Relaxed structures from a DFT study of a Ge vacancy near the interface of SiO2 on relaxed Si0.75Ge0.25(001)

They can include metastable forms and reference structures, such as a clean host or a free molecule. Learned potentials proposed many of the starting structures, and made any amorphous part.

A periodic cell (Ge23H4O72Si112, charge +1, net moment 1 μB), relaxed in r2SCAN:
211
Lattice="10.9898 0 0 0 10.9898 0 0.0872 0.6446 30.3031" pbc="T T T"
O 10.664 5.258 0.149
H 2.753 8.358 0.052
O 10.936 0.381 0.33
O 5.31 9.139 0.447
O 3.533 10.967 0.402
Ge 6.625 1.218 0.547
Ge 1.746 7.329 0.546
Si 4.713 4.721 0.718
Si 6.597 6.281 0.742
Si 0.976 1.55 0.843
Si 9.882 10.202 0.794
Si 9.529 4.378 0.903
Si 5.792 8.249 1.742
Si 2.762 0.417 1.813
Si 5.619 2.918 1.948
Si 2.895 5.717 1.901
Si 0.134 8.507 1.934
Si 8.222 0.223 2.059
Si 10.847 2.983 2.209
Si 8.239 5.675 2.282
Si 4.232 7.117 3.248
Si 1.56 9.838 3.247
Si 4.173 1.627 3.286
Si 1.471 4.352 3.285
Si 9.726 7.161 3.345
Si 6.962 9.692 3.295
Si 9.545 1.565 3.494
Si 6.952 4.169 3.482
Ge 5.528 0.142 4.638
Ge 0.088 0.154 4.675
Si 2.828 2.987 4.679
Ge 0.098 5.713 4.709
Ge 5.527 5.664 4.693
Si 2.889 8.475 4.656
Si 8.359 8.465 4.733
Si 8.3 2.923 4.904
Ge 1.46 1.597 6.076
Si 4.161 4.318 6.123
Si 9.705 4.335 6.142
Ge 1.523 7.114 6.111
Ge 6.969 7.058 6.089
Si 4.184 9.8 6.099
Si 9.702 9.799 6.121
Ge 6.894 1.525 6.181
Si 2.832 0.189 7.461
Si 0.079 2.959 7.477
Si 5.519 2.976 7.521
Si 2.871 5.691 7.53
Si 8.326 5.687 7.5
Si 5.566 8.446 7.462
Si 0.076 8.451 7.484
Si 8.34 11.143 7.504
Si 4.159 1.585 8.838
Si 9.689 1.575 8.812
Si 1.463 4.309 8.826
Si 9.669 7.078 8.831
Si 1.463 9.804 8.822
Si 6.943 9.771 8.834
Si 6.96 4.338 8.883
Si 4.267 7.091 8.899
Si 8.327 2.923 10.175
Si 2.832 2.976 10.193
Ge 0.031 5.651 10.182
Si 2.815 8.426 10.188
Si 8.322 8.448 10.183
Ge 0.072 11.182 10.201
Ge 5.559 11.179 10.192
Ge 5.679 5.761 10.415
Si 4.175 9.78 11.54
Si 9.637 9.792 11.545
Ge 1.458 1.627 11.605
Ge 6.951 1.6 11.62
Si 4.172 4.318 11.606
Si 9.611 4.303 11.563
Ge 1.435 7.032 11.589
Si 8.129 5.688 12.806
Si 10.952 8.396 12.874
Si 5.525 2.986 12.972
Si 11.006 2.987 13.01
Si 2.759 5.594 12.989
Si 5.424 8.432 13.01
Si 2.846 11.163 12.961
Si 8.33 11.156 12.954
Si 1.355 9.769 14.135
Si 9.55 6.991 14.186
Si 6.985 9.703 14.242
Si 4.232 1.577 14.303
Si 9.641 1.595 14.325
Si 6.833 4.425 14.328
Si 4.056 7.013 14.319
Si 1.407 4.271 14.432
Si 8.26 3.029 15.601
Si 2.614 8.412 15.559
Si 8.312 8.358 15.64
Ge 0.064 11.14 15.626
Ge 5.644 11.125 15.639
Si 2.801 2.818 15.75
Ge 10.96 5.721 15.752
Ge 5.447 5.801 15.805
Ge 3.724 10.117 16.718
Si 10.087 9.344 16.83
Si 1.995 0.808 16.853
Si 0.825 7.685 16.941
Si 7.095 1.559 16.975
Si 4.178 4.222 17.083
Ge 9.706 4.136 17.168
Si 6.863 7.248 17.152
H 10.738 3.08 17.579
O 8.349 0.975 17.888
O 7.504 6.113 18.114
O 3.252 5.065 18.186
O 6.3 8.401 18.184
H 3.927 9.714 18.165
Si 5.444 2.598 18.261
O 9.688 9.761 18.378
O 1.825 0.662 18.512
O 1.068 7.564 18.582
O 4.323 1.472 18.677
Si 8.703 5.408 18.934
Si 8.815 10.944 19.061
O 0.839 5.09 19.3
Si 2.885 1.493 19.426
O 2.231 2.948 19.376
Si 2.338 4.525 19.419
O 9.729 6.57 19.435
O 6.091 3.116 19.65
Si 0.341 6.589 19.657
Si 6.44 9.072 19.66
O 7.444 10.332 19.661
O 9.705 0.706 20.197
O 8.054 4.716 20.249
O 4.984 9.586 20.179
Si 6.598 4.19 20.735
O 5.509 5.381 20.811
O 6.991 8.005 20.762
O 3.132 1.057 20.945
O 2.939 4.92 20.853
O 3.785 7.377 20.88
O 0.745 6.913 21.177
Si 4.097 5.882 21.406
Si 4.181 8.856 21.396
Si 10.249 11.303 21.683
O 9.927 9.731 21.844
O 0.847 0.479 21.942
O 2.859 9.65 21.853
O 6.737 3.432 22.139
Si 2.428 11.195 22.124
Si 6.735 8.028 22.373
O 5.261 8.682 22.614
Si 0.438 6.642 22.743
O 9.445 1.146 22.802
O 6.851 6.524 22.928
O 4.049 5.836 23.014
O 10.929 5.149 23.128
O 10.125 7.497 23.118
O 7.831 8.909 23.151
Si 9.441 8.934 23.155
O 2.972 0.604 23.588
O 1.761 6.984 23.617
O 4.984 2.232 23.75
Si 6.341 3.085 23.664
Si 9.06 1.837 24.214
Si 3.106 6.321 24.244
O 7.492 2.154 24.272
O 9.909 3.179 24.368
Si 10.04 4.768 24.436
Si 7.044 5.87 24.399
O 6.207 4.483 24.477
O 8.602 5.499 24.543
O 9.923 9.581 24.518
Si 3.927 1.392 24.635
O 2.788 5.034 25.148
O 3.898 7.403 25.146
O 3.018 2.446 25.448
O 9.367 0.915 25.495
O 6.495 6.945 25.491
O 4.656 11.428 25.735
O 10.836 5.174 25.778
Si 10.077 10.501 25.799
O 0.675 10.691 26.025
Si 3.162 3.867 26.186
Si 5.132 7.521 26.197
O 5.23 9.061 26.691
O 4.615 4.056 26.871
Si 4.5 10.468 27.045
O 9.419 9.809 27.111
O 2.918 10.259 27.312
O 2.169 3.901 27.435
Si 10.584 5.132 27.364
Si 1.443 10.869 27.434
O 4.874 6.6 27.505
O 9.091 5.661 27.72
O 1.379 1.432 27.819
O 10.724 3.617 27.97
Si 5.151 5.08 28
O 0.676 6.155 28.03
O 6.719 4.718 28.137
Si 1.191 2.955 28.274
O 5.079 11.092 28.448
O 0.631 10.012 28.544
Si 10.063 9.531 28.566
Si 7.964 5.444 28.851
O 10.097 7.987 28.998
Si 0.328 6.977 29.385
O 4.453 4.931 29.459
O 7.398 6.825 29.532
H 7.436 2.405 29.63
O 9.252 10.338 29.708
O 1.563 3.04 29.84
O 8.582 4.497 30.035
Si 5.087 11.232 30.084

A periodic cell (Ge23H4O72Si112, charge +2), relaxed in r2SCAN:
211
Lattice="10.9898 0 0 0 10.9898 0 0.0872 0.6446 30.3031" pbc="T T T"
H 2.757 8.352 0.052
O 10.66 5.262 0.162
O 10.934 0.374 0.33
O 5.31 9.127 0.445
O 3.535 10.952 0.403
Ge 6.621 1.206 0.534
Ge 1.744 7.321 0.529
Si 4.707 4.707 0.709
Si 6.595 6.262 0.739
Si 0.973 1.544 0.835
Si 9.877 10.191 0.777
Si 9.53 4.368 0.899
Si 5.793 8.235 1.733
Si 2.759 0.407 1.805
Si 5.616 2.905 1.937
Si 2.89 5.71 1.889
Si 0.13 8.495 1.917
Si 8.218 0.213 2.045
Si 10.848 2.973 2.209
Si 8.236 5.654 2.291
Si 4.225 7.109 3.236
Si 1.548 9.828 3.234
Si 4.168 1.623 3.276
Si 1.47 4.347 3.276
Si 9.72 7.154 3.333
Si 6.959 9.684 3.282
Si 9.536 1.554 3.484
Si 6.939 4.15 3.481
Ge 5.52 0.131 4.619
Si 2.879 8.47 4.639
Ge 0.087 0.149 4.663
Si 2.824 2.98 4.67
Ge 0.094 5.704 4.697
Ge 5.517 5.655 4.68
Si 8.355 8.459 4.719
Si 8.3 2.903 4.905
Ge 1.452 1.594 6.068
Si 4.155 4.312 6.113
Si 9.703 4.325 6.13
Ge 1.514 7.107 6.097
Ge 6.96 7.053 6.067
Si 4.166 9.804 6.079
Si 9.695 9.791 6.107
Ge 6.876 1.508 6.174
Si 5.544 8.439 7.422
Si 2.826 0.193 7.454
Si 0.078 2.955 7.474
Si 5.508 2.966 7.51
Si 2.858 5.679 7.515
Si 8.316 5.677 7.469
Si 0.08 8.462 7.469
Si 8.353 11.138 7.499
Si 4.144 1.594 8.838
Si 9.679 1.58 8.816
Si 1.456 4.311 8.826
Si 9.672 7.048 8.805
Si 1.459 9.808 8.82
Si 6.874 9.788 8.811
Si 6.966 4.327 8.858
Si 4.237 7.109 8.866
Si 8.392 8.552 10.049
Si 8.324 2.931 10.179
Si 2.831 2.99 10.197
Ge 0.035 5.654 10.193
Si 2.811 8.435 10.188
Ge 0.073 11.192 10.193
Ge 5.54 11.201 10.207
Ge 5.642 5.75 10.312
Si 4.17 9.786 11.55
Ge 1.46 1.633 11.618
Ge 6.951 1.612 11.624
Si 4.186 4.341 11.614
Si 9.616 4.302 11.572
Ge 1.438 7.041 11.591
Si 9.632 9.8 11.574
Si 8.183 5.671 12.865
Si 10.961 8.395 12.887
Si 5.534 3.002 12.978
Si 11.013 2.992 13.022
Si 2.766 5.611 12.995
Si 5.422 8.462 13.034
Si 2.848 11.172 12.969
Si 8.322 11.174 12.969
Si 1.357 9.782 14.143
Si 9.575 7 14.222
Si 4.234 1.589 14.305
Si 9.646 1.606 14.338
Si 4.064 7.024 14.332
Si 6.992 9.715 14.261
Si 1.418 4.28 14.44
Si 6.835 4.43 14.351
Si 8.27 3.038 15.62
Si 2.619 8.425 15.568
Ge 0.067 11.146 15.638
Ge 5.646 11.141 15.647
Si 8.317 8.365 15.657
Si 2.81 2.827 15.756
Ge 10.981 5.723 15.78
Ge 5.451 5.811 15.821
Ge 3.729 10.13 16.726
Si 10.093 9.351 16.846
Si 2 0.82 16.86
Si 7.099 1.567 16.988
Si 0.837 7.697 16.959
Si 4.184 4.229 17.097
Ge 9.718 4.14 17.193
Si 6.868 7.255 17.17
H 10.748 3.075 17.586
O 8.358 0.975 17.884
O 7.514 6.11 18.114
O 3.249 5.075 18.184
O 6.303 8.405 18.193
H 3.94 9.724 18.171
Si 5.449 2.604 18.28
O 9.691 9.767 18.387
O 1.828 0.669 18.513
O 1.081 7.58 18.595
O 4.323 1.484 18.689
Si 8.71 5.421 18.955
Si 8.816 10.952 19.07
O 0.84 5.104 19.296
Si 2.881 1.503 19.437
O 2.227 2.958 19.365
Si 2.337 4.535 19.422
O 9.737 6.589 19.433
O 6.12 3.122 19.652
Si 0.348 6.602 19.669
Si 6.44 9.08 19.673
O 7.439 10.345 19.657
O 9.706 0.717 20.199
O 4.981 9.591 20.181
O 8.061 4.733 20.268
Si 6.606 4.196 20.75
O 5.509 5.38 20.809
O 6.996 8.017 20.771
O 2.942 4.923 20.853
O 3.789 7.379 20.881
O 3.12 1.067 20.954
O 0.753 6.919 21.186
Si 4.1 5.885 21.411
Si 4.178 8.859 21.401
Si 10.242 11.302 21.688
O 2.854 9.652 21.848
O 9.913 9.729 21.831
O 0.839 0.476 21.95
O 6.738 3.433 22.148
Si 2.42 11.194 22.131
Si 6.735 8.034 22.384
O 5.26 8.689 22.618
O 9.43 1.139 22.804
Si 0.441 6.645 22.752
O 6.846 6.527 22.93
O 4.049 5.836 23.016
O 10.933 5.151 23.127
O 10.125 7.499 23.118
O 7.832 8.91 23.166
Si 9.442 8.936 23.152
O 2.97 0.598 23.592
O 1.763 6.986 23.627
Si 6.336 3.085 23.674
O 4.976 2.237 23.755
Si 9.052 1.834 24.216
Si 3.107 6.318 24.249
O 7.485 2.151 24.282
O 9.905 3.175 24.356
Si 10.04 4.763 24.43
Si 7.046 5.87 24.401
O 6.206 4.485 24.483
O 8.605 5.499 24.539
O 9.946 9.596 24.501
Si 3.924 1.388 24.637
O 2.786 5.026 25.146
O 3.902 7.394 25.155
O 9.366 0.916 25.499
O 3.011 2.435 25.455
O 6.502 6.943 25.497
O 4.655 11.421 25.733
O 10.836 5.16 25.776
Si 10.084 10.505 25.791
O 0.68 10.702 26.029
Si 3.159 3.86 26.184
Si 5.139 7.515 26.201
O 5.236 9.054 26.696
O 4.614 4.048 26.868
Si 4.501 10.459 27.039
O 9.425 9.797 27.097
O 2.921 10.246 27.316
O 2.17 3.899 27.437
Si 10.583 5.114 27.359
Si 1.449 10.862 27.437
O 4.885 6.594 27.512
O 9.09 5.643 27.721
O 1.397 1.421 27.844
O 10.724 3.6 27.97
Si 5.149 5.07 27.995
O 0.671 6.137 28.034
O 6.715 4.7 28.15
Si 1.196 2.949 28.273
O 5.08 11.085 28.446
O 0.631 10.001 28.543
Si 10.063 9.521 28.551
Si 7.965 5.425 28.849
O 10.092 7.979 28.995
Si 0.319 6.967 29.377
O 4.445 4.919 29.456
O 7.408 6.807 29.541
H 7.436 2.399 29.623
O 9.249 10.329 29.694
O 1.56 3.045 29.845
O 8.585 4.481 30.038
Si 5.086 11.218 30.075

A periodic cell (Ge23H4O72Si112, charge +3, net moment 1 μB), relaxed in r2SCAN:
211
Lattice="10.9898 0 0 0 10.9898 0 0.0872 0.6446 30.3031" pbc="T T T"
H 2.756 8.364 0.032
O 10.661 5.277 0.148
O 10.916 0.388 0.344
O 5.306 9.117 0.435
O 3.52 10.939 0.412
Ge 6.606 1.204 0.513
Ge 1.739 7.332 0.496
Si 4.691 4.702 0.681
Si 6.593 6.251 0.708
Si 0.958 1.559 0.813
Si 9.532 4.368 0.85
Si 9.862 10.193 0.767
Si 5.785 8.244 1.735
Si 2.755 0.404 1.811
Si 5.606 2.909 1.921
Si 2.877 5.716 1.862
Si 0.128 8.498 1.903
Si 8.2 0.225 2.034
Si 10.834 2.993 2.22
Si 8.236 5.663 2.275
Si 4.208 7.11 3.215
Si 1.532 9.834 3.224
Si 4.16 1.63 3.264
Si 1.466 4.359 3.263
Si 9.725 7.156 3.314
Si 6.959 9.688 3.273
Si 9.52 1.561 3.471
Si 6.931 4.166 3.451
Ge 5.515 0.133 4.625
Si 2.877 8.472 4.637
Ge 0.074 0.153 4.663
Si 2.812 2.981 4.663
Ge 0.082 5.713 4.7
Ge 5.505 5.675 4.672
Si 8.348 8.463 4.718
Si 8.277 2.931 4.887
Ge 1.446 1.592 6.062
Si 4.142 4.312 6.089
Si 9.685 4.327 6.128
Ge 1.507 7.118 6.09
Ge 6.956 7.058 6.06
Si 4.169 9.786 6.085
Si 9.695 9.798 6.104
Ge 6.885 1.524 6.152
Si 2.823 0.18 7.45
Si 8.323 0.164 7.486
Si 0.062 2.957 7.47
Si 5.49 2.973 7.503
Si 2.853 5.676 7.509
Si 8.302 5.7 7.491
Si 0.069 8.447 7.48
Si 5.566 8.429 7.461
Si 4.154 1.565 8.826
Si 9.661 1.59 8.8
Si 1.434 4.314 8.814
Si 6.942 4.308 8.814
Si 4.229 7.061 8.845
Si 9.667 7.076 8.818
Si 1.472 9.788 8.811
Si 6.931 9.798 8.803
Si 8.268 8.433 10.148
Si 2.808 2.957 10.158
Si 8.297 2.961 10.209
Ge 11.005 5.649 10.194
Si 2.847 8.406 10.219
Ge 0.055 11.17 10.201
Ge 5.543 11.168 10.199
Ge 1.444 1.609 11.638
Ge 6.957 1.577 11.615
Si 9.651 4.271 11.606
Ge 1.423 7.037 11.583
Ge 6.894 7.08 11.576
Si 4.158 9.803 11.583
Si 9.623 9.777 11.553
Si 4.035 4.176 11.725
Si 8.238 5.618 12.916
Si 10.958 8.399 12.888
Si 0.036 2.969 13.018
Si 5.603 3.01 12.98
Si 2.757 5.645 13.009
Si 5.439 8.398 12.962
Si 8.334 11.147 12.967
Si 2.844 11.182 12.954
Si 1.361 9.784 14.144
Si 4.221 1.602 14.297
Si 9.653 1.587 14.341
Si 4.072 7.039 14.347
Si 9.623 6.991 14.261
Si 6.979 9.708 14.256
Si 6.874 4.417 14.4
Si 1.421 4.252 14.453
Si 8.294 3.019 15.644
Si 2.625 8.424 15.567
Si 8.32 8.362 15.644
Ge 0.068 11.136 15.643
Ge 5.67 11.155 15.624
Si 2.821 2.831 15.762
Ge 11.018 5.721 15.805
Ge 5.459 5.809 15.824
Ge 3.743 10.146 16.698
Si 2.004 0.818 16.851
Si 10.095 9.339 16.851
Si 7.112 1.56 16.995
Si 0.857 7.704 16.968
Si 4.197 4.23 17.107
Ge 9.749 4.124 17.209
Si 6.883 7.25 17.163
H 10.775 3.056 17.605
O 8.361 0.94 17.875
O 7.535 6.098 18.093
H 3.994 9.747 18.139
O 3.261 5.076 18.187
O 6.316 8.399 18.183
Si 5.461 2.598 18.286
O 9.693 9.742 18.392
O 1.84 0.662 18.5
O 1.101 7.59 18.6
O 4.329 1.483 18.686
Si 8.723 5.423 18.956
Si 8.818 10.931 19.074
O 2.226 2.954 19.342
O 0.849 5.111 19.288
Si 2.884 1.502 19.43
Si 2.341 4.531 19.42
O 9.749 6.595 19.421
O 6.137 3.116 19.653
Si 0.36 6.609 19.666
Si 6.44 9.068 19.668
O 7.44 10.331 19.663
O 9.708 0.709 20.191
O 4.975 9.575 20.162
O 8.067 4.741 20.267
Si 6.612 4.199 20.749
O 5.508 5.376 20.797
O 6.989 7.999 20.763
O 3.115 1.069 20.947
O 2.944 4.906 20.854
O 3.78 7.368 20.871
O 0.758 6.926 21.183
Si 4.099 5.876 21.404
Si 4.171 8.85 21.386
Si 10.239 11.297 21.683
O 2.848 9.647 21.828
O 9.907 9.725 21.825
O 0.835 0.472 21.947
Si 2.417 11.188 22.119
O 6.74 3.441 22.151
Si 6.726 8.026 22.375
O 5.251 8.684 22.603
Si 0.44 6.648 22.745
O 9.424 1.134 22.797
O 6.832 6.52 22.927
O 4.051 5.831 23.01
O 10.928 5.151 23.11
O 10.126 7.5 23.118
Si 9.433 8.932 23.144
O 7.823 8.9 23.156
O 2.97 0.586 23.581
O 1.761 6.985 23.622
Si 6.331 3.084 23.673
O 4.964 2.246 23.754
Si 9.041 1.834 24.203
Si 3.106 6.315 24.236
O 7.471 2.136 24.276
O 9.884 3.181 24.338
Si 10.031 4.765 24.408
Si 7.042 5.869 24.397
O 6.211 4.481 24.492
O 8.605 5.513 24.537
O 9.925 9.597 24.497
Si 3.914 1.384 24.625
O 2.782 5.023 25.135
O 3.896 7.392 25.147
O 2.99 2.422 25.447
O 9.367 0.928 25.495
O 6.499 6.941 25.499
O 4.643 11.419 25.728
O 10.838 5.153 25.755
Si 10.071 10.511 25.779
O 0.668 10.696 26.026
Si 3.148 3.851 26.163
Si 5.131 7.513 26.191
O 5.222 9.049 26.699
O 4.602 4.031 26.854
Si 4.486 10.455 27.027
O 9.409 9.808 27.09
Si 10.578 5.119 27.331
O 2.908 10.248 27.321
O 2.16 3.9 27.422
Si 1.435 10.862 27.43
O 4.871 6.587 27.502
O 9.086 5.655 27.695
O 1.376 1.42 27.849
O 10.712 3.614 27.967
Si 5.135 5.061 27.968
O 0.661 6.147 28.012
O 6.704 4.695 28.13
Si 1.182 2.953 28.252
O 5.063 11.083 28.441
Si 10.047 9.53 28.537
O 0.616 10.007 28.545
Si 7.952 5.432 28.808
O 10.073 7.987 28.991
Si 0.309 6.981 29.347
O 4.436 4.905 29.436
O 7.394 6.811 29.513
H 7.42 2.405 29.607
O 9.235 10.335 29.69
O 1.545 3.057 29.833
O 8.575 4.494 30.01
Si 5.07 11.21 30.062

A periodic cell (Ge23H4O72Si112, charge +4), relaxed in r2SCAN:
211
Lattice="10.9898 0 0 0 10.9898 0 0.0872 0.6446 30.3031" pbc="T T T"
H 2.762 8.366 0.018
O 10.662 5.288 0.147
O 10.913 0.394 0.356
O 5.305 9.108 0.427
O 3.518 10.931 0.413
Ge 6.601 1.197 0.495
Ge 1.739 7.334 0.468
Si 4.688 4.695 0.661
Si 6.598 6.24 0.69
Si 0.957 1.567 0.806
Si 9.538 4.362 0.826
Si 9.858 10.193 0.752
Si 5.787 8.241 1.727
Si 2.759 0.396 1.81
Si 2.873 5.715 1.846
Si 5.605 2.906 1.912
Si 0.129 8.493 1.893
Si 8.194 0.23 2.028
Si 10.831 3.002 2.229
Si 8.237 5.657 2.269
Si 4.204 7.105 3.199
Si 1.529 9.83 3.214
Si 4.162 1.631 3.254
Si 1.47 4.364 3.252
Si 9.727 7.148 3.296
Si 6.962 9.683 3.259
Si 6.93 4.163 3.438
Si 9.514 1.562 3.464
Ge 5.515 0.128 4.622
Si 2.879 8.468 4.631
Ge 0.077 0.152 4.658
Si 2.812 2.98 4.662
Ge 0.082 5.715 4.7
Ge 5.502 5.681 4.667
Si 8.344 8.459 4.716
Si 8.271 2.933 4.889
Ge 6.877 1.522 6.148
Ge 1.447 1.59 6.059
Si 4.142 4.309 6.079
Si 9.681 4.332 6.126
Ge 1.514 7.112 6.088
Ge 6.956 7.057 6.054
Si 4.175 9.777 6.081
Si 9.698 9.794 6.095
Si 2.825 0.174 7.449
Si 8.323 0.162 7.484
Si 0.062 2.956 7.468
Si 5.482 2.966 7.499
Si 2.857 5.675 7.507
Si 8.301 5.703 7.491
Si 0.071 8.445 7.48
Si 5.569 8.422 7.467
Si 4.153 1.559 8.824
Si 9.657 1.593 8.802
Si 1.438 4.312 8.807
Si 6.918 4.321 8.812
Si 9.669 7.075 8.815
Si 1.481 9.779 8.815
Si 6.932 9.797 8.8
Si 4.253 7.03 8.852
Si 2.805 2.952 10.165
Si 8.288 2.97 10.207
Ge 11.012 5.649 10.199
Si 2.862 8.392 10.218
Si 8.283 8.444 10.158
Ge 0.061 11.172 10.198
Ge 5.546 11.168 10.209
Ge 1.442 1.606 11.642
Ge 6.959 1.58 11.618
Si 9.652 4.272 11.605
Ge 1.427 7.038 11.586
Ge 6.945 7.134 11.642
Si 4.157 9.801 11.585
Si 9.636 9.788 11.559
Si 4.022 4.16 11.743
Si 8.254 5.616 12.937
Si 10.965 8.401 12.897
Si 5.608 3.01 12.99
Si 11.026 2.969 13.025
Si 2.755 5.644 13.019
Si 5.433 8.411 12.986
Si 2.845 11.182 12.958
Si 8.34 11.153 12.975
Si 1.365 9.786 14.153
Si 4.218 1.601 14.302
Si 9.635 6.996 14.276
Si 6.989 9.715 14.267
Si 9.655 1.59 14.352
Si 6.877 4.419 14.412
Si 4.072 7.036 14.36
Si 1.42 4.252 14.462
Si 2.628 8.425 15.577
Ge 5.67 11.16 15.634
Si 8.3 3.026 15.656
Si 8.323 8.362 15.655
Ge 0.069 11.136 15.653
Si 2.82 2.828 15.769
Ge 11.023 5.72 15.823
Ge 5.463 5.81 15.835
Ge 3.745 10.147 16.709
Si 2.005 0.818 16.861
Si 10.096 9.34 16.862
Si 7.118 1.564 17
Si 0.861 7.71 16.98
Si 4.196 4.231 17.112
Ge 9.755 4.122 17.23
Si 6.885 7.251 17.176
H 10.781 3.05 17.611
O 8.368 0.939 17.87
O 7.541 6.095 18.094
H 4.006 9.748 18.148
O 3.26 5.077 18.186
O 6.317 8.4 18.189
Si 5.461 2.597 18.296
O 9.689 9.742 18.399
O 1.841 0.66 18.506
O 1.107 7.597 18.606
O 4.327 1.486 18.693
Si 8.726 5.43 18.971
Si 8.816 10.934 19.079
O 2.221 2.957 19.332
O 0.849 5.118 19.287
Si 2.88 1.506 19.439
Si 2.338 4.534 19.423
O 9.752 6.605 19.422
O 6.15 3.122 19.65
Si 0.363 6.616 19.674
Si 6.437 9.074 19.675
O 7.431 10.343 19.657
O 9.706 0.715 20.19
O 4.97 9.577 20.162
O 8.07 4.748 20.279
Si 6.613 4.203 20.756
O 5.508 5.378 20.793
O 6.994 8.011 20.769
O 2.946 4.904 20.853
O 3.78 7.369 20.873
O 3.108 1.076 20.955
O 0.763 6.933 21.187
Si 4.1 5.878 21.404
Si 4.167 8.852 21.389
Si 10.232 11.294 21.682
O 2.843 9.648 21.826
O 9.899 9.72 21.813
O 0.827 0.47 21.948
Si 2.408 11.187 22.122
O 6.73 3.441 22.154
Si 6.726 8.033 22.382
O 5.25 8.69 22.606
Si 0.441 6.651 22.748
O 9.406 1.122 22.794
O 6.828 6.524 22.927
O 4.052 5.829 23.009
O 10.929 5.152 23.101
O 10.126 7.502 23.121
Si 9.434 8.935 23.141
O 7.824 8.902 23.168
O 2.96 0.582 23.584
O 1.761 6.985 23.626
Si 6.321 3.085 23.677
O 4.947 2.258 23.761
Si 9.026 1.831 24.195
Si 3.106 6.312 24.235
O 7.455 2.128 24.276
O 9.868 3.18 24.313
Si 10.027 4.761 24.392
Si 7.044 5.871 24.395
O 6.214 4.483 24.495
O 8.607 5.519 24.535
O 9.945 9.611 24.483
Si 3.903 1.383 24.623
O 2.78 5.017 25.131
O 3.897 7.386 25.149
O 9.361 0.936 25.493
O 2.975 2.41 25.456
O 6.503 6.939 25.503
O 10.841 5.132 25.744
O 4.637 11.415 25.723
Si 10.073 10.522 25.767
O 0.667 10.718 26.031
Si 3.142 3.845 26.155
Si 5.133 7.509 26.188
O 5.221 9.043 26.702
O 4.6 4.02 26.844
Si 4.482 10.449 27.017
O 9.409 9.809 27.076
Si 10.578 5.108 27.315
O 2.906 10.242 27.327
O 2.162 3.903 27.424
Si 1.437 10.865 27.433
O 4.874 6.581 27.502
O 9.086 5.647 27.682
O 1.389 1.417 27.879
O 10.713 3.61 27.971
Si 5.132 5.052 27.953
O 0.655 6.142 28
O 6.699 4.681 28.129
Si 1.186 2.956 28.25
O 5.061 11.081 28.434
Si 10.044 9.531 28.521
O 0.612 10.006 28.546
Si 7.951 5.424 28.788
O 10.065 7.989 28.985
Si 0.301 6.982 29.325
O 4.432 4.892 29.426
O 7.399 6.803 29.502
H 7.415 2.413 29.596
O 9.232 10.337 29.679
O 1.541 3.074 29.838
O 8.576 4.49 29.998
Si 5.065 11.201 30.048
